Relaxed point defects in Hg3BeS4 (I-42m)

Each is one defect in a periodic cell, named by the atoms that it adds and removes. Nearby atoms may have rearranged, and its site needn't be the most stable one. Unless it was free, the lattice is the bulk crystal's, which may come from another functional.

One S vacancy (Be6Hg18S23, charge +2), relaxed in r2SCAN:
47
Lattice="2.8306 -8.4918 -5.595 2.8306 8.4918 -5.595 8.4918 -2.8306 5.595" pbc="T T T"
Hg 5.691 -2.896 -8.39
S 4.468 -1.213 -6.854
S 6.883 -4.477 -6.838
S 10.02 -1.222 -6.79
S 4.481 4.357 -6.811
Be 5.651 -5.661 -5.586
Hg 8.448 -2.921 -5.627
Be 5.328 -0.333 -5.237
S 6.919 -6.851 -4.385
S 4.481 -4.362 -4.4
S 10.113 -4.403 -4.365
S 12.475 -1.259 -4.395
S 6.9 -1.243 -4.366
S 4.415 1.236 -4.371
S 10.068 1.231 -4.357
S 4.404 6.831 -4.415
S 6.873 4.396 -4.342
Hg 2.574 -5.325 -3.175
Hg 6.007 -8.766 -3.133
Hg 8.556 -5.694 -2.826
Hg 2.778 0.002 -2.782
Hg 8.446 0.011 -2.792
Hg 5.675 2.741 -2.753
Hg 5.658 -2.849 -2.718
Hg 11.259 -2.821 -2.746
Hg 11.341 2.826 -2.725
Hg 8.501 5.667 -2.741
S 7.382 -4.007 -1.279
S 9.71 -7.284 -1.229
S 4.054 -1.592 -1.222
S 9.702 -1.572 -1.213
S 1.599 1.623 -1.215
S 7.313 1.622 -1.202
S 9.731 4.06 -1.202
Hg 11.275 -5.616 -0.103
Hg 5.716 0 -0.074
Be 8.463 -8.468 -0.015
Be 2.865 -2.848 -0.018
Be 8.523 -2.797 0.039
Hg 11.253 0.021 -0.035
Be 8.517 2.855 0.056
Hg 5.981 -5.324 0.345
S 9.712 -4.072 1.248
S 7.242 -1.623 1.244
S 9.716 1.61 1.259
Hg 8.477 -0.022 2.781
Hg 8.496 -2.793 5.511

One S vacancy (Be6Hg18S23, charge -2), relaxed in r2SCAN:
47
Lattice="2.8306 -8.4918 -5.595 2.8306 8.4918 -5.595 8.4918 -2.8306 5.595" pbc="T T T"
Hg 5.728 0.037 -10.953
Hg 5.731 -2.684 -8.552
Hg 5.738 1.567 -7.33
S 6.852 -4.406 -6.92
S 10.058 -1.179 -6.916
S 4.246 -1.375 -6.832
S 4.613 4.418 -6.848
Hg 8.428 -2.754 -5.81
Be 5.665 -5.595 -5.603
Be 11.314 -0.075 -5.584
Hg 2.828 -3.1 -5.518
Be 5.31 -0.137 -5.532
Be 5.629 5.708 -5.545
S 6.937 -6.858 -4.463
S 10.088 -4.358 -4.488
S 6.793 -1.161 -4.476
S 10.13 1.223 -4.385
S 6.933 4.398 -4.412
S 4.36 -4.649 -4.272
S 12.631 -1.131 -4.345
S 4.303 1.218 -4.334
S 4.638 7.056 -4.234
Hg 8.522 -5.56 -2.891
Hg 5.59 -2.968 -2.92
Hg 11.332 -2.751 -2.915
Hg 8.474 0.023 -2.922
Hg 2.703 -0.071 -2.758
Hg 11.394 2.694 -2.751
Hg 5.672 2.789 -2.841
Hg 8.511 5.617 -2.794
Hg 5.816 -7.577 -2.179
S 9.624 -7.288 -1.299
S 7.383 -3.893 -1.333
S 4.077 -1.631 -1.254
S 9.753 -1.526 -1.256
S 7.286 1.604 -1.257
S 1.606 1.641 -1.238
S 9.806 4.081 -1.228
Hg 5.53 -5.643 -0.327
Hg 11.346 0.147 -0.205
Be 8.557 -2.772 -0.011
Hg 5.647 -0.029 -0.049
Be 8.522 2.886 -0.04
S 9.708 -4.107 1.189
S 7.286 -1.593 1.214
S 9.706 1.657 1.212
Hg 8.507 0.02 2.793

One S vacancy (Be6Hg18S23, charge -1, atomic moments summing to 0.7 μB), loosely relaxed in r2SCAN:
47
Lattice="2.8306 -8.4918 -5.595 2.8306 8.4918 -5.595 8.4918 -2.8306 5.595" pbc="T T T"
Hg 5.676 0.007 -11.054
Hg 5.759 -2.775 -8.483
Hg 6.08 2.351 -8.051
Hg 8.092 0.502 -8.004
S 6.904 -4.423 -6.876
S 9.967 -1.082 -6.945
S 4.612 4.323 -6.909
S 4.398 -1.264 -6.831
Hg 8.331 2.603 -5.917
Hg 8.54 -2.82 -5.761
Be 5.701 -5.609 -5.587
Be 11.293 -0.029 -5.604
Be 5.672 5.654 -5.579
Be 5.319 -0.329 -5.272
S 6.863 -6.876 -4.361
S 4.418 -4.459 -4.367
S 10.134 -4.384 -4.407
S 6.883 -1.242 -4.382
S 12.588 -1.166 -4.36
S 4.417 1.236 -4.374
S 10.11 1.203 -4.381
S 6.918 4.415 -4.416
S 4.548 6.976 -4.328
Hg 8.486 -5.605 -2.874
Hg 5.671 -2.95 -2.768
Hg 11.338 -2.729 -2.832
Hg 2.76 0.007 -2.766
Hg 8.478 0.058 -2.828
Hg 11.348 2.719 -2.776
Hg 5.753 2.833 -2.823
Hg 8.432 5.667 -2.813
S 9.669 -7.28 -1.279
S 4.063 -1.614 -1.252
S 9.761 4.083 -1.266
S 7.362 -4.01 -1.238
S 9.734 -1.561 -1.224
S 1.617 1.644 -1.219
S 7.27 1.6 -1.19
Hg 11.328 0.101 -0.16
Hg 11.266 -5.767 0.02
Be 8.526 -2.797 0.019
Hg 5.595 -0.002 0.039
Be 8.536 2.876 -0.016
S 9.72 -4.07 1.24
S 7.27 -1.588 1.231
S 9.74 1.641 1.223
Hg 8.514 0 2.796

One Hg vacancy (Be6Hg17S24, charge -2), relaxed in r2SCAN:
47
Lattice="2.8306 -8.4918 -5.595 2.8306 8.4918 -5.595 8.4918 -2.8306 5.595" pbc="T T T"
Hg 5.715 -2.757 -8.587
Hg 5.57 2.73 -8.551
Hg 8.391 -0.147 -8.509
S 6.888 -4.38 -6.868
S 4.453 -1.234 -6.869
S 10.106 -1.157 -6.87
S 6.885 1.217 -6.87
S 4.5 4.393 -6.85
Hg 8.543 -2.805 -5.7
Be 5.686 -5.633 -5.642
Be 5.667 0.007 -5.609
Hg 8.467 2.815 -5.624
Be 11.316 0.037 -5.531
Be 5.681 5.639 -5.538
S 4.389 6.924 -4.566
S 12.573 -1.273 -4.548
S 6.875 -6.87 -4.363
S 4.453 -4.417 -4.389
S 10.077 -4.444 -4.375
S 6.893 -1.233 -4.386
S 4.403 1.187 -4.376
S 10.102 1.284 -4.327
S 6.926 4.431 -4.321
Hg 11.435 -2.759 -2.926
Hg 8.497 -5.689 -2.824
Hg 5.652 -2.851 -2.796
Hg 8.515 -0.035 -2.813
Hg 5.627 2.791 -2.809
Hg 2.701 0.096 -2.699
Hg 8.614 5.54 -2.669
Hg 11.231 2.921 -2.616
S 9.711 -7.247 -1.222
S 7.283 -4.057 -1.22
S 4.059 -1.632 -1.237
S 9.739 -1.648 -1.235
S 7.246 1.566 -1.228
S 1.582 1.552 -1.045
S 9.769 4.106 -1.018
Hg 11.323 -5.634 -0.044
Be 8.498 -2.829 0.048
Hg 5.623 -0.026 0.009
Hg 11.314 0.039 -0.048
Be 8.486 2.821 -0.016
S 9.713 -4.076 1.27
S 7.262 -1.61 1.266
S 9.653 1.548 1.255
Hg 8.592 -0.137 2.94

One interstitial S atom (Be6Hg18S25, charge -2), loosely relaxed in r2SCAN:
49
Lattice="2.8306 -8.4918 -5.595 2.8306 8.4918 -5.595 8.4918 -2.8306 5.595" pbc="T T T"
Hg 5.792 -2.839 -8.459
Hg 8.519 0.012 -8.214
S 4.521 -1.206 -6.842
S 10.228 -1.199 -6.829
S 4.453 4.453 -6.809
S 6.916 -4.36 -6.707
S 6.888 1.236 -6.691
Be 5.558 -5.57 -5.548
Hg 8.593 -2.681 -5.513
Be 5.662 -0.006 -5.524
Hg 2.876 2.859 -5.543
Hg 8.494 2.806 -5.285
S 4.365 -4.337 -4.374
S 10.179 -4.277 -4.368
S 6.784 4.456 -4.354
S 6.527 -6.869 -4.342
S 6.884 -1.231 -4.279
S 12.682 -1.135 -4.338
S 10.152 1.102 -4.335
S 4.435 1.217 -4.31
S 4.539 6.966 -4.344
Hg 8.428 -5.782 -3.019
Hg 2.654 0.046 -2.886
Hg 5.829 -3.048 -2.766
Hg 11.446 -2.754 -2.83
Hg 2.934 -5.641 -2.701
Hg 11.194 2.784 -2.75
Hg 8.49 5.456 -2.729
Hg 8.367 -0.12 -2.476
Hg 5.538 2.702 -2.527
S 7.913 2.251 -2.086
S 3.948 -1.722 -1.428
S 1.62 1.77 -1.356
S 9.775 -7.284 -1.279
S 7.337 -4.266 -1.231
S 9.764 -1.687 -1.158
S 9.933 4.182 -1.07
Hg 5.392 -0.202 -0.317
Hg 11.342 -5.658 -0.19
Hg 0.186 0.152 -0.07
Be 8.624 -8.415 0.026
Be 8.54 -3.035 0.02
Be 2.832 -2.81 0.023
Be 8.312 2.64 -0.025
S 6.916 1.226 0.735
S 9.765 -4.223 1.211
S 7.248 -2.011 1.187
S 9.843 1.625 1.252
Hg 8.31 -0.192 2.572

One interstitial S atom (Be6Hg18S25, charge -1, atomic moments summing to 0.7 μB), loosely relaxed in r2SCAN:
49
Lattice="2.8306 -8.4918 -5.595 2.8306 8.4918 -5.595 8.4918 -2.8306 5.595" pbc="T T T"
Hg 5.702 -2.696 -8.526
Hg 8.582 -0.007 -8.307
Hg 5.689 2.795 -8.291
S 4.473 -1.17 -6.87
S 10.249 -1.209 -6.853
S 6.883 -4.301 -6.79
S 6.929 1.214 -6.765
S 4.392 4.408 -6.808
Hg 8.669 -2.799 -5.695
Hg 2.907 -2.747 -5.607
Be 5.693 0.01 -5.585
Be 5.633 5.606 -5.59
Be 5.675 -5.493 -5.486
Hg 8.447 2.758 -5.289
S 10.054 -4.519 -4.352
S 6.924 -1.266 -4.393
S 12.689 -1.177 -4.412
S 4.498 1.297 -4.388
S 4.55 6.946 -4.379
S 4.356 -4.369 -4.348
S 10.131 1.134 -4.324
S 6.855 4.474 -4.329
S 6.67 -6.688 -4.207
Hg 2.722 0.093 -3.113
Hg 11.462 -2.866 -3.047
Hg 5.838 -2.978 -2.846
Hg 8.392 -5.615 -2.712
Hg 11.126 2.809 -2.73
Hg 8.265 -0.109 -2.599
Hg 5.548 2.73 -2.55
S 7.85 2.181 -1.824
S 3.792 -1.803 -1.537
S 9.771 -1.705 -1.341
S 9.756 -7.196 -1.185
S 1.905 1.673 -1.229
S 9.894 4.263 -1.152
S 7.213 -4.048 -1.087
Hg 5.158 -0.318 -0.373
Hg 0.244 0.117 -0.275
Hg 11.24 -0.03 -0.13
Be 8.586 -8.432 0.034
Be 8.596 -2.87 -0.022
Be 7.968 2.208 0.233
S 6.739 0.715 0.981
S 9.693 -4.172 1.187
S 9.767 1.571 1.24
S 7.694 -1.76 1.448
Hg 5.798 -2.899 2.677
Hg 8.692 0.118 3.074

One interstitial Hg atom (Be6Hg19S24, charge +2), loosely relaxed in r2SCAN:
49
Lattice="2.8306 -8.4918 -5.595 2.8306 8.4918 -5.595 8.4918 -2.8306 5.595" pbc="T T T"
Hg 5.66 -2.833 -8.398
Hg 8.302 -0.111 -8.136
S 6.911 -4.369 -6.75
S 4.502 -1.184 -6.819
S 10.171 -1.162 -6.815
S 6.838 1.323 -6.755
S 4.4 4.379 -6.769
Hg 2.915 -8.378 -5.563
Hg 2.918 -2.774 -5.632
Hg 8.546 -2.763 -5.631
Be 5.673 0.053 -5.552
Be 5.62 5.583 -5.558
Be 5.665 -5.537 -5.497
S 10.164 -4.367 -4.413
S 6.914 -1.183 -4.364
S 12.598 -1.177 -4.352
S 10.206 1.315 -4.43
S 6.862 4.378 -4.355
S 4.432 -4.333 -4.329
S 4.422 1.228 -4.346
S 4.468 6.895 -4.34
S 6.76 -6.673 -4.082
Hg 8.744 -0.105 -3.037
Hg 2.771 -0.046 -2.958
Hg 2.838 -5.584 -2.818
Hg 8.778 -5.639 -2.795
Hg 5.946 -2.917 -2.849
Hg 11.437 -2.834 -2.816
Hg 5.471 2.848 -2.777
Hg 11.313 2.81 -2.697
Hg 8.297 5.562 -2.729
S 7.537 1.862 -1.475
S 3.979 -1.832 -1.364
S 9.736 -1.645 -1.253
S 9.829 -7.264 -1.227
S 7.363 -4.113 -1.217
S 1.782 1.597 -1.181
S 9.839 4.209 -1.208
Hg 7.182 0.045 -0.053
Be 8.591 -8.438 0.014
Hg 5.688 -5.621 -0.034
Be 8.582 -2.908 0.024
Hg 11.283 -0.028 -0.039
Be 8.637 2.972 -0.013
Hg 4.259 -0.012 0.115
S 9.721 -4.18 1.207
S 9.73 1.625 1.235
S 7.423 -1.788 1.4
Hg 8.659 0.005 2.958

One interstitial Be atom (Be7Hg18S24, charge +2), relaxed in r2SCAN:
49
Lattice="2.8306 -8.4918 -5.595 2.8306 8.4918 -5.595 8.4918 -2.8306 5.595" pbc="T T T"
Hg 8.378 -0.038 -8.405
Hg 5.795 -2.845 -8.28
S 4.5 4.475 -6.872
S 6.966 -4.495 -6.788
S 4.416 -1.255 -6.82
S 10.095 -1.15 -6.837
S 6.873 1.251 -6.808
Hg 3.133 2.772 -5.701
Hg 8.557 -2.796 -5.603
Be 5.684 -0.013 -5.607
Be 5.669 5.659 -5.555
Be 5.664 -5.646 -5.547
S 4.437 -4.371 -4.414
S 10.102 -4.442 -4.375
S 6.844 -1.306 -4.415
S 12.557 -1.164 -4.368
S 10.128 1.289 -4.389
S 6.934 4.41 -4.381
S 4.37 6.848 -4.384
S 6.824 -6.829 -4.259
S 4.457 1.121 -4.328
Hg 8.47 -0.001 -3.086
Hg 11.552 -2.95 -2.96
Hg 2.914 -5.641 -2.851
Hg 5.56 2.862 -2.913
Hg 8.509 -5.61 -2.804
Hg 5.666 -2.886 -2.763
Hg 2.761 -0.069 -2.808
Hg 11.297 2.846 -2.763
Hg 8.305 5.575 -2.667
S 9.685 -7.205 -1.206
S 7.309 -3.997 -1.22
S 4.025 -1.644 -1.241
S 9.661 -1.418 -1.161
S 1.67 1.565 -1.182
S 9.71 4.055 -1.21
S 7.332 1.436 -1.143
Hg 5.72 -5.655 -0.129
Be 8.497 -8.443 0.014
Hg 11.253 -5.623 0.041
Be 8.491 -2.747 0.038
Be 8.498 -0.007 0.005
Hg 5.346 0.072 -0.013
Be 8.512 2.797 0.034
S 9.66 -4.027 1.234
S 7.302 -1.405 1.166
S 9.684 1.433 1.162
Hg 8.483 -0.025 3.059
Hg 8.458 -2.794 5.551

S in place of one Hg atom (Be6Hg17S25, charge +2), relaxed in r2SCAN:
48
Lattice="2.8306 -8.4918 -5.595 2.8306 8.4918 -5.595 8.4918 -2.8306 5.595" pbc="T T T"
S 5.263 2.666 -8.621
Hg 5.673 -2.93 -8.325
Hg 8.418 0.114 -8.27
S 4.352 3.952 -7.425
S 4.491 -1.233 -6.809
S 10.166 -1.218 -6.828
S 6.912 -4.429 -6.707
S 6.848 1.214 -6.709
Hg 2.839 -2.797 -5.585
Hg 8.519 -2.725 -5.647
Be 5.673 -5.659 -5.502
Be 5.677 -0.016 -5.516
S 9.929 1.213 -4.462
S 4.385 -4.427 -4.364
S 10.144 -4.43 -4.427
S 6.881 -6.916 -4.318
S 6.816 -1.307 -4.326
S 12.495 -1.148 -4.308
S 4.466 1.277 -4.338
S 6.931 4.43 -4.301
S 4.485 6.861 -4.272
Hg 8.496 -5.628 -2.856
Hg 5.6 -2.951 -2.756
Hg 8.38 -0.03 -2.829
Hg 2.875 0.056 -2.771
Hg 11.244 -3.075 -2.677
Hg 5.643 2.863 -2.713
S 9.668 -1.653 -1.303
S 9.722 -7.213 -1.215
S 7.303 -4.056 -1.213
S 4.11 -1.556 -1.19
S 7.342 1.647 -1.235
S 1.622 1.676 -1.225
S 9.83 4.059 -1.206
Hg 5.588 -5.58 -0.184
Hg 0.302 -0.164 -0.246
Be 8.418 -8.367 -0.03
Be 8.505 -2.816 0.029
Hg 5.726 0.098 -0.011
Be 8.586 2.822 0.027
Hg 11.209 -0.203 0.065
Be 3.212 -2.499 0.37
S 7.294 -1.572 1.22
S 9.821 1.573 1.209
S 9.765 -4.011 1.262
Hg 8.254 -5.579 2.505
Hg 5.751 -2.804 2.804
Hg 8.439 0.047 2.798

S in place of one Hg atom (Be6Hg17S25, charge +1, atomic moments summing to 0.7 μB), loosely relaxed in r2SCAN:
48
Lattice="2.8306 -8.4918 -5.595 2.8306 8.4918 -5.595 8.4918 -2.8306 5.595" pbc="T T T"
S 5.051 2.736 -8.645
Hg 5.668 -2.908 -8.329
Hg 8.389 0.139 -8.311
S 4.196 3.978 -7.312
S 10.126 -1.197 -6.858
S 6.975 -4.437 -6.789
S 4.503 -1.24 -6.793
S 6.818 1.243 -6.771
Hg 8.515 -2.735 -5.637
Be 5.749 -5.611 -5.532
Hg 2.936 -2.89 -5.496
Be 5.725 -0.008 -5.534
S 9.941 1.258 -4.476
S 4.513 -4.455 -4.352
S 10.12 -4.442 -4.413
S 6.917 -6.914 -4.342
S 6.862 -1.281 -4.325
S 12.328 -1.19 -4.295
S 4.473 1.233 -4.334
S 6.935 4.442 -4.333
S 4.468 6.869 -4.308
Hg 8.506 -5.653 -2.824
Hg 5.647 -2.945 -2.759
Hg 2.846 0.034 -2.77
Hg 8.469 -0.024 -2.85
Hg 5.678 2.827 -2.773
Hg 11.235 -3.091 -2.641
S 9.65 -1.668 -1.271
S 7.374 1.642 -1.252
S 9.727 -7.212 -1.181
S 7.311 -4.069 -1.194
S 4.131 -1.557 -1.198
S 1.647 1.693 -1.221
S 9.804 4.087 -1.187
Hg 5.568 -5.603 -0.243
Hg 0.253 -0.092 -0.236
Be 8.399 -8.385 -0.031
Be 8.513 -2.839 0.048
Hg 5.762 0.098 -0.026
Be 8.572 2.827 0.04
Hg 11.224 -0.2 0.062
Be 3.207 -2.489 0.352
S 9.783 -4.053 1.248
S 7.306 -1.587 1.237
S 9.8 1.576 1.225
Hg 8.295 -5.586 2.576
Hg 5.721 -2.803 2.803
Hg 8.43 0.057 2.82

S in place of one Be atom (Be5Hg18S25, charge +2), loosely relaxed in r2SCAN:
48
Lattice="2.8306 -8.4918 -5.595 2.8306 8.4918 -5.595 8.4918 -2.8306 5.595" pbc="T T T"
Hg 5.883 -3.004 -8.567
Hg 8.384 0.122 -8.295
S 6.906 -4.496 -6.844
S 4.446 -1.238 -6.78
S 10.094 -1.219 -6.829
S 4.475 4.432 -6.846
S 6.851 1.263 -6.745
Hg 8.666 -3 -5.918
Hg 14.041 -2.881 -5.566
Be 5.634 5.689 -5.566
Be 5.655 -5.636 -5.522
Be 11.307 -0.059 -5.517
S 4.893 -0.794 -4.762
S 6.855 -6.914 -4.372
S 4.449 -4.333 -4.406
S 6.859 -1.201 -4.368
S 10.095 1.237 -4.384
S 6.903 4.444 -4.413
S 4.462 6.965 -4.367
S 10.122 -4.436 -4.309
S 12.59 -1.198 -4.303
S 4.454 1.156 -4.339
Hg 8.477 -5.741 -2.884
Hg 11.156 -2.642 -2.88
Hg 3.036 -5.705 -2.814
Hg 8.592 0.28 -2.704
Hg 5.974 2.934 -2.732
Hg 5.721 -3.063 -2.637
Hg 2.602 0.09 -2.626
S 9.621 -7.35 -1.255
S 4.008 -1.655 -1.302
S 7.414 -4.096 -1.176
S 9.678 -1.57 -1.186
S 9.7 4.008 -1.243
S 7.214 1.555 -1.067
S 1.517 1.67 -1.104
Hg 11.176 0.229 -0.325
Hg 11.166 -5.771 -0.156
Hg 5.678 -5.672 -0.245
Hg 5.512 -0.13 0.007
Be 8.514 -2.816 0.111
Be 8.52 2.852 0.075
S 9.788 -4.04 1.236
S 7.245 -1.599 1.234
S 9.694 1.606 1.299
Hg 8.544 -5.648 2.758
Hg 5.675 -2.848 2.779
Hg 8.467 -0.053 2.804

S in place of one Be atom (Be5Hg18S25, charge +4), relaxed in r2SCAN:
48
Lattice="2.8306 -8.4918 -5.595 2.8306 8.4918 -5.595 8.4918 -2.8306 5.595" pbc="T T T"
Hg 5.809 -2.985 -8.532
S 6.885 -4.451 -6.823
S 4.497 -1.176 -6.778
S 10.091 -1.249 -6.8
S 6.847 1.173 -6.763
S 4.458 4.437 -6.822
Hg 8.688 -3.049 -5.839
Be 5.675 -5.68 -5.571
S 5.672 0.013 -5.594
Be 11.328 -0.009 -5.587
S 4.444 -4.423 -4.384
S 12.548 -1.264 -4.403
S 6.812 -1.164 -4.415
S 4.478 1.168 -4.426
S 10.095 1.235 -4.389
S 6.881 4.43 -4.368
S 4.407 6.9 -4.414
S 6.858 -6.875 -4.33
S 10.121 -4.476 -4.302
Hg 5.832 -8.682 -2.931
Hg 2.653 -5.543 -2.934
Hg 11.184 -2.716 -2.895
Hg 8.499 -5.735 -2.805
Hg 11.296 2.867 -2.774
Hg 2.644 -0.163 -2.671
Hg 8.582 0.168 -2.727
Hg 5.826 2.904 -2.709
Hg 5.491 -3.041 -2.616
S 7.363 -4.007 -1.298
S 1.64 1.636 -1.252
S 9.688 -7.318 -1.247
S 4.068 -1.59 -1.193
S 9.729 -1.57 -1.231
S 7.263 1.59 -1.155
S 9.717 4.06 -1.211
Hg 11.12 0.246 -0.227
Be 2.836 -2.811 0.019
Be 8.488 -2.773 0.001
Hg 5.631 0.024 0.043
Be 8.525 2.855 0.061
Hg 11.145 -5.824 0.18
Hg 5.887 -5.417 0.232
S 9.714 -4.047 1.191
S 7.249 -1.597 1.203
S 9.667 1.618 1.313
Hg 5.73 -2.829 2.785
Hg 8.446 -0.072 2.807
Hg 8.505 -2.796 5.473

S in place of one Be atom (Be5Hg18S25, charge -2), loosely relaxed in r2SCAN:
48
Lattice="2.8306 -8.4918 -5.595 2.8306 8.4918 -5.595 8.4918 -2.8306 5.595" pbc="T T T"
Hg 5.513 -2.651 -8.295
Hg 5.502 2.521 -8.249
S 10.18 -1.139 -7.064
S 6.787 -4.483 -6.961
S 4.418 4.411 -6.769
S 4.355 -1.17 -6.7
S 6.901 1.14 -6.729
Hg 8.486 -2.793 -6.227
Be 5.61 -5.624 -5.587
Be 11.261 0.025 -5.614
Hg 14.037 -2.813 -5.54
Be 5.533 5.703 -5.489
Hg 2.848 3.007 -5.152
S 6.932 -6.854 -4.517
S 10.067 -4.457 -4.507
S 10.075 1.338 -4.466
S 4.201 -4.612 -4.387
S 4.375 1.253 -4.363
S 12.378 -1.257 -4.347
S 6.785 4.446 -4.347
S 4.329 6.942 -4.285
S 8.052 -2.015 -3.892
S 6.33 -0.879 -3.869
Hg 4.989 -2.779 -3.004
Hg 5.626 -8.22 -2.888
Hg 8.255 -5.336 -2.947
Hg 2.705 0.17 -2.86
Hg 11.17 -3.064 -2.759
Hg 5.703 2.674 -2.814
Hg 9.113 0.064 -2.599
S 9.522 -7.188 -1.326
S 7.141 -3.873 -1.281
S 7.379 1.561 -1.293
S 9.731 4.014 -1.265
S 1.478 1.649 -1.197
S 3.82 -1.512 -1.12
S 9.895 -1.643 -0.994
Hg 5.552 -5.531 -0.355
Hg 11.259 -5.716 -0.304
Hg 5.731 -0.087 -0.318
Be 8.495 -2.826 0.022
Be 8.479 2.826 -0.011
S 9.708 -4.071 1.216
S 7.253 -1.594 1.191
S 9.606 1.671 1.312
Hg 5.716 -2.964 2.688
Hg 8.621 -5.715 2.779
Hg 8.319 0.011 2.84

S in place of one Be atom (Be5Hg18S25, charge +1, atomic moments summing to 0.7 μB), loosely relaxed in r2SCAN:
48
Lattice="2.8306 -8.4918 -5.595 2.8306 8.4918 -5.595 8.4918 -2.8306 5.595" pbc="T T T"
Hg 5.924 -3.018 -8.548
Hg 8.453 0.083 -8.297
S 10.158 -1.236 -6.889
S 4.499 4.455 -6.879
S 6.915 -4.448 -6.805
S 4.299 -1.177 -6.775
S 6.865 1.216 -6.76
Hg 8.727 -2.924 -5.689
Hg 14.025 -2.868 -5.563
Be 11.319 -0.03 -5.573
Be 5.654 5.677 -5.569
Be 5.65 -5.629 -5.549
S 4.806 -0.525 -4.896
S 6.87 -6.894 -4.389
S 4.445 -4.351 -4.392
S 10.099 1.205 -4.384
S 6.89 4.398 -4.428
S 4.461 6.962 -4.383
S 10.161 -4.498 -4.302
S 7.162 -1.513 -4.283
S 12.576 -1.182 -4.326
S 4.164 1.333 -4.291
Hg 11.122 -2.614 -2.899
Hg 3.033 -5.724 -2.797
Hg 8.426 -5.674 -2.84
Hg 8.484 0.036 -2.823
Hg 11.299 2.776 -2.837
Hg 5.733 -2.917 -2.708
Hg 5.872 2.958 -2.703
Hg 2.548 -0.054 -2.555
S 9.643 -7.322 -1.28
S 9.705 4.025 -1.256
S 7.362 -4.085 -1.153
S 4.06 -1.63 -1.241
S 7.296 1.568 -1.176
S 9.721 -1.564 -1.14
S 1.514 1.66 -1.109
Hg 11.207 0.26 -0.26
Hg 5.7 -5.733 -0.233
Hg 11.168 -5.797 -0.052
Hg 5.613 -0.014 -0.035
Be 8.542 2.836 0.035
Be 8.533 -2.827 0.091
S 7.266 -1.595 1.212
S 9.74 -4.079 1.263
S 9.701 1.622 1.307
Hg 5.666 -2.871 2.708
Hg 8.465 -0.06 2.806

S in place of one Be atom (Be5Hg18S25, charge +3, atomic moments summing to 0.7 μB), loosely relaxed in r2SCAN:
48
Lattice="2.8306 -8.4918 -5.595 2.8306 8.4918 -5.595 8.4918 -2.8306 5.595" pbc="T T T"
Hg 5.695 -2.913 -8.552
S 4.237 -1.489 -7.021
S 6.824 -4.449 -6.844
S 10.051 -1.231 -6.767
S 4.479 4.441 -6.813
S 6.93 1.297 -6.679
Hg 8.597 -3.034 -5.863
Be 5.663 -5.689 -5.564
Be 11.305 0.002 -5.554
S 5.75 0.133 -5.488
S 10.059 -4.498 -4.373
S 4.415 -4.448 -4.392
S 12.491 -1.274 -4.365
S 4.413 6.893 -4.419
S 6.875 -6.88 -4.34
S 6.85 -1.093 -4.307
S 4.485 1.285 -4.305
S 10.138 1.272 -4.34
S 6.915 4.498 -4.323
Hg 5.836 -8.677 -2.946
Hg 2.654 -5.566 -2.938
Hg 11.244 -2.889 -2.851
Hg 8.517 -5.735 -2.78
Hg 2.663 -0.158 -2.691
Hg 8.61 0.133 -2.722
Hg 5.783 2.94 -2.713
Hg 5.469 -3.098 -2.619
S 7.368 -4.006 -1.277
S 9.737 -1.61 -1.254
S 9.678 -7.356 -1.241
S 4.082 -1.586 -1.2
S 1.621 1.621 -1.239
S 7.268 1.61 -1.196
S 9.723 4.061 -1.197
Hg 11.214 0.122 -0.251
Hg 11.22 -5.75 -0.054
Be 2.861 -2.803 0.019
Be 8.5 -2.767 0.017
Hg 5.668 0.04 0.014
Be 8.503 2.83 0.034
Hg 5.874 -5.419 0.25
S 9.734 -4.055 1.181
S 7.249 -1.588 1.216
S 9.681 1.546 1.209
Hg 8.526 -5.58 2.847
Hg 8.487 -0.035 2.792
Hg 5.758 -2.776 2.854
Hg 8.478 -2.772 5.528

S in place of one Be atom (Be5Hg18S25, charge -1, atomic moments summing to 0.7 μB), loosely relaxed in r2SCAN:
48
Lattice="2.8306 -8.4918 -5.595 2.8306 8.4918 -5.595 8.4918 -2.8306 5.595" pbc="T T T"
Hg 5.52 -2.685 -8.343
Hg 5.582 2.632 -8.299
S 10.159 -1.148 -7
S 6.832 -4.411 -6.865
S 4.42 4.435 -6.785
S 4.349 -1.211 -6.749
S 6.867 1.198 -6.73
Hg 8.727 -2.96 -6.153
Be 5.634 -5.626 -5.57
Hg 14.054 -2.804 -5.573
Be 11.267 0.021 -5.575
Be 5.559 5.707 -5.506
Hg 2.878 2.91 -5.311
S 6.899 -6.87 -4.452
S 10.08 1.347 -4.461
S 4.254 -4.543 -4.419
S 10.09 -4.499 -4.443
S 4.384 1.215 -4.375
S 6.795 4.45 -4.356
S 12.421 -1.239 -4.341
S 6.23 -1.096 -4.286
S 4.339 6.937 -4.314
S 7.977 -1.962 -3.849
Hg 8.303 -5.457 -2.869
Hg 2.693 0.181 -2.889
Hg 5.576 2.747 -2.855
Hg 5.551 -8.29 -2.831
Hg 11.228 -2.972 -2.769
Hg 5.028 -2.87 -2.783
Hg 8.951 0.19 -2.611
S 9.553 -7.227 -1.301
S 7.14 -3.9 -1.272
S 7.291 1.599 -1.287
S 9.712 4.034 -1.254
S 1.513 1.654 -1.201
S 9.826 -1.615 -1.077
S 3.855 -1.473 -1.12
Hg 11.222 -5.678 -0.284
Hg 5.554 -5.544 -0.332
Hg 5.692 -0.013 -0.131
Be 8.469 -2.808 0.017
Be 8.499 2.802 -0.014
S 9.673 -4.055 1.211
S 7.25 -1.571 1.201
S 9.663 1.615 1.26
Hg 5.696 -2.931 2.679
Hg 8.586 -5.685 2.788
Hg 8.38 0.027 2.832
